Relaxed structures: F-43m ZnTe(111)A on R-3m Bi4Te3(10-14)

8 cells of ZnTe(111)A on 2 of Bi4Te3(10-14), with [10-1] along [1-210]; the film is strained by +3.5% and +1.5% in the plane and −1.2% along its normal. The learned potential PET-MAD placed the film on the substrate, for up to three pairs of terminations. DFT then relaxed up to 6 Å on each side of the interface, with the rest of the substrate held and the rest of the film rigid, and the same atoms of each slab alone.

The interface (56 Bi, 98 Te and 56 Zn atoms), relaxed in r2SCAN+rVV10:
210
Lattice="8.9078 0 0 0 15.1251 0 0 0 64" pbc="T T F"
Bi 2.225 0.629 7.503
Bi 6.679 0.629 7.503
Te 4.45 2.676 7.516
Te 8.904 2.676 7.516
Bi 2.224 4.865 8.585
Bi 6.677 4.865 8.585
Te 0.003 7.001 8.834
Te 4.457 7.001 8.834
Bi 2.225 9.457 9.545
Bi 6.679 9.457 9.545
Te 0 11.481 10.005
Te 4.454 11.481 10.005
Bi 2.23 14.61 10.281
Bi 6.684 14.61 10.281
Bi 0.003 1.409 11.095
Bi 4.457 1.409 11.095
Te 2.227 4.144 11.436
Te 6.681 4.144 11.436
Bi 4.452 6.239 11.99
Bi 8.905 6.239 11.99
Te 2.228 8.551 12.48
Te 6.681 8.551 12.48
Bi 0 10.892 13.05
Bi 4.454 10.892 13.05
Te 2.227 12.925 13.682
Te 6.681 12.925 13.682
Bi 0 0.67 14.012
Bi 4.454 0.67 14.012
Bi 2.227 2.652 14.662
Bi 6.681 2.652 14.662
Te 0 5.521 14.992
Te 4.454 5.521 14.992
Bi 2.227 7.554 15.624
Bi 6.681 7.554 15.624
Te 0 9.879 16.151
Te 4.454 9.879 16.151
Bi 2.227 12.204 16.677
Bi 6.681 12.204 16.677
Te 0 14.237 17.309
Te 4.454 14.237 17.309
Bi 2.227 1.981 17.639
Bi 6.681 1.981 17.639
Bi 0 3.963 18.29
Bi 4.454 3.963 18.29
Te 2.227 6.833 18.619
Te 6.681 6.833 18.619
Bi 0 8.866 19.251
Bi 4.454 8.866 19.251
Te 2.227 11.19 19.778
Te 6.681 11.19 19.778
Bi 0 13.515 20.305
Bi 4.454 13.515 20.305
Te 2.227 0.423 20.937
Te 6.681 0.423 20.937
Bi 0 3.293 21.266
Bi 4.454 3.293 21.266
Bi 2.227 5.275 21.917
Bi 6.681 5.275 21.917
Te 0 8.144 22.247
Te 4.454 8.144 22.247
Bi 2.227 10.177 22.879
Bi 6.681 10.177 22.879
Te 0 12.502 23.405
Te 4.454 12.502 23.405
Bi 2.227 14.827 23.932
Bi 6.681 14.827 23.932
Te 0 1.735 24.564
Te 4.454 1.735 24.564
Bi 2.227 4.604 24.894
Bi 6.681 4.604 24.894
Bi 0 6.586 25.544
Bi 4.454 6.586 25.544
Te 2.227 9.456 25.874
Te 6.681 9.456 25.874
Bi 0 11.489 26.506
Bi 4.454 11.489 26.506
Te 2.241 13.832 26.929
Te 6.703 13.768 27.108
Bi 4.513 0.867 27.636
Bi -0.001 0.876 27.656
Te 2.284 2.928 28.286
Te 6.715 2.985 28.264
Bi 0.082 5.786 28.472
Bi 4.518 5.844 28.575
Bi 2.255 7.817 29.138
Bi 6.824 7.782 29.12
Te 4.287 10.649 29.305
Te 0.012 10.696 29.462
Bi 2.123 12.922 30.029
Bi 6.536 12.195 30.461
Te 0.006 15.042 30.688
Te 4.504 15.024 30.658
Bi 2.332 2.09 31.124
Bi 6.728 2.287 31.147
Te 4.562 4.168 31.922
Te 0.09 4.166 31.951
Bi 7.753 7.469 32.099
Bi 1.757 8.443 32.118
Te 5.839 9.89 32.287
Te 2.506 12.28 32.843
Zn 2.726 7.147 34.345
Zn 0.505 3.409 34.478
Zn 4.839 3.466 34.464
Zn 2.753 14.41 34.497
Zn 5.341 10.758 34.735
Zn 0.943 11.03 34.711
Zn 7.35 7.093 34.859
Te 2.728 1.973 35.233
Zn 7.216 14.782 35.281
Te 7.148 2.225 35.377
Te 4.998 5.965 35.435
Te 5.083 13.36 35.476
Te 0.667 5.836 35.565
Te 3.035 9.627 35.577
Te 7.618 9.664 35.595
Te 0.517 13.516 35.681
Zn 2.855 2.107 38.004
Zn 7.313 2.137 38.102
Zn 5.082 5.913 38.091
Zn 5.1 13.46 38.142
Zn 0.652 5.899 38.181
Zn 2.873 9.668 38.178
Zn 7.347 9.678 38.197
Zn 0.64 13.465 38.279
Te 0.645 0.875 38.968
Te 5.098 0.875 38.968
Te 2.872 4.656 38.968
Te 7.325 4.656 38.968
Te 0.645 8.437 38.968
Te 5.098 8.437 38.968
Te 2.872 12.218 38.968
Te 7.325 12.218 38.968
Zn 0.646 0.86 41.609
Zn 5.1 0.86 41.609
Zn 2.873 4.641 41.609
Zn 7.327 4.641 41.609
Zn 0.646 8.422 41.609
Zn 5.1 8.422 41.609
Zn 2.873 12.204 41.609
Zn 7.327 12.204 41.609
Te 0.645 3.395 42.437
Te 5.098 3.395 42.437
Te 2.872 7.177 42.437
Te 7.325 7.177 42.437
Te 0.645 10.958 42.437
Te 5.098 10.958 42.437
Te 2.872 14.739 42.437
Te 7.325 14.739 42.437
Zn 0.646 3.381 45.078
Zn 5.1 3.381 45.078
Zn 2.873 7.162 45.078
Zn 7.327 7.162 45.078
Zn 0.646 10.943 45.078
Zn 5.1 10.943 45.078
Zn 2.873 14.725 45.078
Zn 7.327 14.725 45.078
Te 2.872 2.135 45.907
Te 7.325 2.135 45.907
Te 0.645 5.916 45.907
Te 5.098 5.916 45.907
Te 2.872 9.697 45.907
Te 7.325 9.697 45.907
Te 0.645 13.479 45.907
Te 5.098 13.479 45.907
Zn 2.873 2.12 48.548
Zn 7.327 2.12 48.548
Zn 0.646 5.902 48.548
Zn 5.1 5.902 48.548
Zn 2.873 9.683 48.548
Zn 7.327 9.683 48.548
Zn 0.646 13.464 48.548
Zn 5.1 13.464 48.548
Te 0.645 0.875 49.376
Te 5.098 0.875 49.376
Te 2.872 4.656 49.376
Te 7.325 4.656 49.376
Te 0.645 8.437 49.376
Te 5.098 8.437 49.376
Te 2.872 12.218 49.376
Te 7.325 12.218 49.376
Zn 0.657 0.868 52.02
Zn 5.07 0.866 52.021
Zn 2.865 4.662 52.009
Zn 7.319 4.679 52.022
Zn 0.616 8.428 52.021
Zn 5.11 8.431 52.02
Zn 2.865 12.242 52.022
Zn 7.319 12.225 52.009
Te 2.863 7.216 52.85
Te 7.315 7.196 52.817
Te 2.861 14.759 52.817
Te 7.317 14.778 52.85
Te 0.625 3.409 52.852
Te 5.1 3.408 52.852
Te 0.646 10.97 52.852
Te 5.079 10.971 52.852
Zn 1.18 3.727 55.403
Zn 4.547 3.72 55.4
Zn 2.859 6.612 55.407
Zn 7.312 7.195 55.449
Zn 0.093 11.282 55.4
Zn 5.634 11.289 55.403
Zn 7.313 14.175 55.407
Zn 2.858 14.757 55.449
Te 2.861 2.118 56.517
Te 0.602 5.983 56.507
Te 5.114 5.979 56.503
Te 7.315 9.681 56.517
Te 0.66 13.541 56.503
Te 5.056 13.545 56.507

The strained slab of F-43m ZnTe(111)A alone (56 Te and 56 Zn atoms), relaxed in r2SCAN+rVV10:
112
Lattice="8.9078 0 0 0 15.1251 0 0 0 38.4" pbc="T T F"
Te 1.815 11.809 7.049
Te 5.321 8.325 7.527
Zn 2.817 13.219 8.855
Zn 3.533 7.512 9.3
Zn 0.74 11.06 9.262
Zn 7.095 7.322 9.351
Zn 5.24 10.279 9.379
Zn 0.78 3.533 10.112
Te 0.661 6.082 10.061
Te 5.132 13.156 10.146
Zn 7.253 14.643 10.055
Zn 4.945 3.278 10.222
Te 2.794 1.908 10.269
Te 7.327 2.132 10.288
Te 7.61 9.718 10.389
Te 5.161 5.811 10.481
Te 2.863 9.744 10.466
Te 0.626 13.512 10.453
Zn 0.664 5.953 12.787
Zn 2.89 2.12 12.937
Zn 5.1 13.435 12.875
Zn 7.348 2.121 13.01
Zn 2.889 9.668 13.048
Zn 7.382 9.699 12.999
Zn 0.67 13.459 13.048
Zn 5.115 5.896 13.094
Te 0.668 0.878 13.803
Te 5.122 0.878 13.803
Te 2.895 4.659 13.803
Te 7.349 4.659 13.803
Te 0.668 8.44 13.803
Te 5.122 8.44 13.803
Te 2.895 12.222 13.803
Te 7.349 12.222 13.803
Zn 0.669 0.863 16.444
Zn 5.123 0.863 16.444
Zn 2.896 4.644 16.444
Zn 7.35 4.644 16.444
Zn 0.669 8.426 16.444
Zn 5.123 8.426 16.444
Zn 2.896 12.207 16.444
Zn 7.35 12.207 16.444
Te 0.668 3.399 17.272
Te 5.122 3.399 17.272
Te 2.895 7.18 17.272
Te 7.349 7.18 17.272
Te 0.668 10.961 17.272
Te 5.122 10.961 17.272
Te 2.895 14.742 17.272
Te 7.349 14.742 17.272
Zn 0.669 3.384 19.913
Zn 5.123 3.384 19.913
Zn 2.896 7.165 19.913
Zn 7.35 7.165 19.913
Zn 0.669 10.947 19.913
Zn 5.123 10.947 19.913
Zn 2.896 14.728 19.913
Zn 7.35 14.728 19.913
Te 2.895 2.138 20.742
Te 7.349 2.138 20.742
Te 0.668 5.919 20.742
Te 5.122 5.919 20.742
Te 2.895 9.701 20.742
Te 7.349 9.701 20.742
Te 0.668 13.482 20.742
Te 5.122 13.482 20.742
Zn 2.896 2.123 23.383
Zn 7.35 2.123 23.383
Zn 0.669 5.905 23.383
Zn 5.123 5.905 23.383
Zn 2.896 9.686 23.383
Zn 7.35 9.686 23.383
Zn 0.669 13.467 23.383
Zn 5.123 13.467 23.383
Te 0.668 0.878 24.211
Te 5.122 0.878 24.211
Te 2.895 4.659 24.211
Te 7.349 4.659 24.211
Te 0.668 8.44 24.211
Te 5.122 8.44 24.211
Te 2.895 12.222 24.211
Te 7.349 12.222 24.211
Zn 2.888 4.666 26.844
Zn 7.342 12.228 26.844
Zn 0.68 0.871 26.855
Zn 5.093 0.869 26.856
Zn 7.342 4.682 26.857
Zn 0.64 8.432 26.856
Zn 5.134 8.434 26.855
Zn 2.888 12.245 26.857
Te 0.648 3.412 27.687
Te 5.123 3.411 27.687
Te 2.886 7.219 27.685
Te 7.338 7.2 27.652
Te 0.669 10.973 27.687
Te 5.102 10.974 27.687
Te 2.884 14.762 27.652
Te 7.34 14.782 27.685
Zn 1.203 3.73 30.238
Zn 4.57 3.723 30.235
Zn 2.882 6.616 30.242
Zn 0.116 11.286 30.235
Zn 5.657 11.293 30.238
Zn 7.336 14.178 30.242
Zn 7.335 7.198 30.284
Zn 2.881 14.76 30.284
Te 0.626 5.986 31.342
Te 5.137 5.982 31.338
Te 0.683 13.544 31.338
Te 5.08 13.549 31.342
Te 2.884 2.121 31.352
Te 7.338 9.684 31.352

The interface (56 Bi, 98 Te and 56 Zn atoms), relaxed in r2SCAN+rVV10:
210
Lattice="8.9078 0 0 0 15.1251 0 0 0 61.44" pbc="T T F"
Bi 2.225 0.629 6.524
Bi 6.679 0.629 6.524
Te 4.45 2.676 6.537
Te 8.904 2.676 6.537
Bi 2.224 4.865 7.606
Bi 6.677 4.865 7.606
Te 0.003 7.001 7.855
Te 4.457 7.001 7.855
Bi 2.225 9.457 8.566
Bi 6.679 9.457 8.566
Te 0 11.481 9.026
Te 4.454 11.481 9.026
Bi 2.23 14.61 9.302
Bi 6.684 14.61 9.302
Bi 0.003 1.409 10.115
Bi 4.457 1.409 10.115
Te 2.227 4.144 10.457
Te 6.681 4.144 10.457
Bi 4.452 6.239 11.01
Bi 8.905 6.239 11.01
Te 2.228 8.551 11.5
Te 6.681 8.551 11.5
Bi 0 10.892 12.07
Bi 4.454 10.892 12.07
Te 2.227 12.925 12.702
Te 6.681 12.925 12.702
Bi 0 0.67 13.032
Bi 4.454 0.67 13.032
Bi 2.227 2.652 13.683
Bi 6.681 2.652 13.683
Te 0 5.521 14.012
Te 4.454 5.521 14.012
Bi 2.227 7.554 14.645
Bi 6.681 7.554 14.645
Te 0 9.879 15.171
Te 4.454 9.879 15.171
Bi 2.227 12.204 15.698
Bi 6.681 12.204 15.698
Te 0 14.237 16.33
Te 4.454 14.237 16.33
Bi 2.227 1.981 16.66
Bi 6.681 1.981 16.66
Bi 0 3.963 17.31
Bi 4.454 3.963 17.31
Te 2.227 6.833 17.64
Te 6.681 6.833 17.64
Bi 0 8.866 18.272
Bi 4.454 8.866 18.272
Te 2.227 11.19 18.798
Te 6.681 11.19 18.798
Bi 0 13.515 19.325
Bi 4.454 13.515 19.325
Te 2.227 0.423 19.957
Te 6.681 0.423 19.957
Bi 0 3.293 20.287
Bi 4.454 3.293 20.287
Bi 2.227 5.275 20.937
Bi 6.681 5.275 20.937
Te 0 8.144 21.267
Te 4.454 8.144 21.267
Bi 2.227 10.177 21.899
Bi 6.681 10.177 21.899
Te 0 12.502 22.426
Te 4.454 12.502 22.426
Bi 2.227 14.827 22.952
Bi 6.681 14.827 22.952
Te 0 1.735 23.584
Te 4.454 1.735 23.584
Bi 2.227 4.604 23.914
Bi 6.681 4.604 23.914
Bi 0 6.586 24.565
Bi 4.454 6.586 24.565
Te 2.227 9.456 24.894
Te 6.681 9.456 24.894
Bi 0 11.489 25.526
Bi 4.454 11.489 25.526
Te 2.215 13.779 26.205
Te 6.669 13.778 26.206
Bi 4.449 0.977 26.738
Bi 8.903 0.972 26.658
Te 2.222 3.044 27.248
Te 6.686 3.028 27.266
Bi 4.443 5.918 27.455
Bi 0.03 5.963 27.557
Bi 6.65 7.936 28.034
Bi 2.297 7.923 28.206
Te 4.452 10.848 28.58
Te 8.897 10.876 28.579
Bi 2.295 12.826 29.136
Bi 6.689 12.931 29.141
Te 4.433 0.065 29.711
Te 8.867 0.097 29.735
Bi 6.822 2.288 30.169
Bi 2.192 2.431 30.152
Te 0.002 4.382 30.631
Te 4.432 4.549 30.692
Bi 6.07 7.272 30.889
Bi 3.014 7.194 31.128
Zn 8.879 3.927 33.307
Zn 4.697 3.919 33.36
Zn 0.298 11.408 33.648
Zn 6.834 7.37 33.654
Te 2.404 9.906 33.683
Zn 4.481 11.435 33.653
Te 0.018 13.95 33.722
Te 4.757 13.974 33.723
Zn 2.383 14.967 33.657
Te 6.797 2.409 33.753
Te 2.346 2.529 33.798
Te 6.837 10.108 33.795
Te 0.302 6.439 33.93
Te 4.49 6.389 34.152
Zn 6.817 2.497 36.408
Zn 2.384 10.057 36.406
Zn 0.152 13.863 36.39
Zn 4.609 13.869 36.391
Zn 2.365 2.509 36.492
Zn 0.15 6.321 36.518
Zn 6.841 10.112 36.491
Zn 4.625 6.284 36.722
Te 0.137 1.262 37.286
Te 4.597 1.267 37.29
Te 2.357 5.035 37.349
Te 6.866 5.018 37.339
Te 0.156 8.869 37.313
Te 4.613 8.878 37.331
Te 2.382 12.61 37.259
Te 6.833 12.648 37.292
Zn 0.152 1.294 39.949
Zn 4.606 1.294 39.949
Zn 2.379 5.075 39.949
Zn 6.833 5.075 39.949
Zn 0.152 8.856 39.949
Zn 4.606 8.856 39.949
Zn 2.379 12.638 39.949
Zn 6.833 12.638 39.949
Te 2.377 0.048 40.777
Te 6.831 0.048 40.777
Te 0.15 3.829 40.777
Te 4.604 3.829 40.777
Te 2.377 7.611 40.777
Te 6.831 7.611 40.777
Te 0.15 11.392 40.777
Te 4.604 11.392 40.777
Zn 2.379 0.033 43.418
Zn 6.833 0.033 43.418
Zn 0.152 3.815 43.418
Zn 4.606 3.815 43.418
Zn 2.379 7.596 43.418
Zn 6.833 7.596 43.418
Zn 0.152 11.377 43.418
Zn 4.606 11.377 43.418
Te 2.377 2.569 44.247
Te 6.831 2.569 44.247
Te 0.15 6.35 44.247
Te 4.604 6.35 44.247
Te 2.377 10.131 44.247
Te 6.831 10.131 44.247
Te 0.15 13.913 44.247
Te 4.604 13.913 44.247
Zn 2.379 2.554 46.888
Zn 6.833 2.554 46.888
Zn 0.152 6.335 46.888
Zn 4.606 6.335 46.888
Zn 2.379 10.117 46.888
Zn 6.833 10.117 46.888
Zn 0.152 13.898 46.888
Zn 4.606 13.898 46.888
Te 0.15 1.308 47.716
Te 4.604 1.308 47.716
Te 2.377 5.09 47.716
Te 6.831 5.09 47.716
Te 0.15 8.871 47.716
Te 4.604 8.871 47.716
Te 2.377 12.652 47.716
Te 6.831 12.652 47.716
Zn 0.152 1.294 50.358
Zn 4.606 1.294 50.358
Zn 2.379 5.075 50.358
Zn 6.833 5.075 50.358
Zn 0.152 8.856 50.358
Zn 4.606 8.856 50.358
Zn 2.379 12.638 50.358
Zn 6.833 12.638 50.358
Te 4.592 3.825 51.092
Te 0.139 11.387 51.092
Te 6.839 0.047 51.197
Te 2.376 0.052 51.183
Te 0.151 3.846 51.201
Te 2.385 7.609 51.197
Te 6.83 7.615 51.183
Te 4.604 11.409 51.201
Zn 4.309 3.764 53.627
Zn 8.763 11.326 53.627
Zn 2.542 0.023 53.837
Zn 2.314 7.42 53.838
Zn 6.996 7.586 53.837
Zn 6.768 14.982 53.838
Zn 0.071 4.016 53.86
Zn 4.525 11.578 53.86
Zn 0 1.247 54.755
Te 6.731 2.648 54.786
Te 4.688 6.225 54.838
Zn 4.453 8.81 54.755
Te 2.277 10.211 54.786
Te 0.234 13.787 54.838
Te 0.168 6.412 54.889
Te 4.622 13.974 54.889
Te 2.262 2.6 54.95
Te 6.716 10.163 54.95

The strained slab of F-43m ZnTe(111)A alone (56 Te and 56 Zn atoms), relaxed in r2SCAN+rVV10:
112
Lattice="8.9078 0 0 0 15.1251 0 0 0 34.56" pbc="T T F"
Te 6.83 2.321 6.712
Te 2.375 2.513 6.748
Zn 4.761 3.841 6.693
Zn 8.896 3.842 6.693
Te 0.294 6.385 6.707
Te 4.458 6.384 6.707
Zn 6.829 7.361 6.694
Te 2.376 9.883 6.712
Te 6.829 10.075 6.748
Zn 0.307 11.403 6.693
Zn 4.442 11.405 6.693
Te 0.004 13.946 6.707
Te 4.747 13.947 6.707
Zn 2.375 14.923 6.694
Zn 2.381 2.528 9.434
Zn 6.835 2.517 9.363
Zn 0.161 6.313 9.361
Zn 4.603 6.312 9.361
Zn 2.381 10.08 9.363
Zn 6.835 10.091 9.434
Zn 0.149 13.874 9.361
Zn 4.614 13.875 9.361
Te 0.152 1.281 10.233
Te 4.611 1.282 10.233
Te 2.382 5.071 10.231
Te 6.836 5.064 10.216
Te 0.157 8.845 10.233
Te 4.606 8.844 10.233
Te 2.382 12.626 10.216
Te 6.835 12.633 10.231
Zn 0.16 1.296 12.866
Zn 4.614 1.296 12.866
Zn 2.387 5.078 12.866
Zn 6.84 5.078 12.866
Zn 0.16 8.859 12.866
Zn 4.614 8.859 12.866
Zn 2.387 12.64 12.866
Zn 6.84 12.64 12.866
Te 2.385 0.051 13.695
Te 6.839 0.051 13.695
Te 0.158 3.832 13.695
Te 4.612 3.832 13.695
Te 2.385 7.613 13.695
Te 6.839 7.613 13.695
Te 0.158 11.395 13.695
Te 4.612 11.395 13.695
Zn 2.387 0.036 16.336
Zn 6.84 0.036 16.336
Zn 0.16 3.817 16.336
Zn 4.614 3.817 16.336
Zn 2.387 7.599 16.336
Zn 6.84 7.599 16.336
Zn 0.16 11.38 16.336
Zn 4.614 11.38 16.336
Te 2.385 2.572 17.164
Te 6.839 2.572 17.164
Te 0.158 6.353 17.164
Te 4.612 6.353 17.164
Te 2.385 10.134 17.164
Te 6.839 10.134 17.164
Te 0.158 13.915 17.164
Te 4.612 13.915 17.164
Zn 2.387 2.557 19.805
Zn 6.84 2.557 19.805
Zn 0.16 6.338 19.805
Zn 4.614 6.338 19.805
Zn 2.387 10.12 19.805
Zn 6.84 10.12 19.805
Zn 0.16 13.901 19.805
Zn 4.614 13.901 19.805
Te 0.158 1.311 20.634
Te 4.612 1.311 20.634
Te 2.385 5.092 20.634
Te 6.839 5.092 20.634
Te 0.158 8.874 20.634
Te 4.612 8.874 20.634
Te 2.385 12.655 20.634
Te 6.839 12.655 20.634
Zn 0.16 1.296 23.275
Zn 4.614 1.296 23.275
Zn 2.387 5.078 23.275
Zn 6.84 5.078 23.275
Zn 0.16 8.859 23.275
Zn 4.614 8.859 23.275
Zn 2.387 12.64 23.275
Zn 6.84 12.64 23.275
Te 4.6 3.827 24.009
Te 0.146 11.39 24.009
Te 6.846 0.05 24.115
Te 2.384 0.055 24.1
Te 0.158 3.849 24.118
Te 2.392 7.612 24.115
Te 6.838 7.618 24.1
Te 4.612 11.411 24.118
Zn 4.316 3.766 26.545
Zn 8.77 11.329 26.545
Zn 2.55 0.026 26.754
Zn 0.079 4.019 26.778
Zn 2.321 7.422 26.755
Zn 7.003 7.589 26.754
Zn 4.533 11.581 26.778
Zn 6.775 14.985 26.755
Zn 0.007 1.25 27.673
Te 6.739 2.651 27.703
Zn 4.461 8.812 27.673
Te 2.285 10.213 27.703
Te 4.696 6.227 27.756
Te 0.176 6.415 27.807
Te 0.242 13.79 27.756
Te 4.63 13.977 27.807
Te 2.27 2.603 27.868
Te 6.724 10.166 27.868
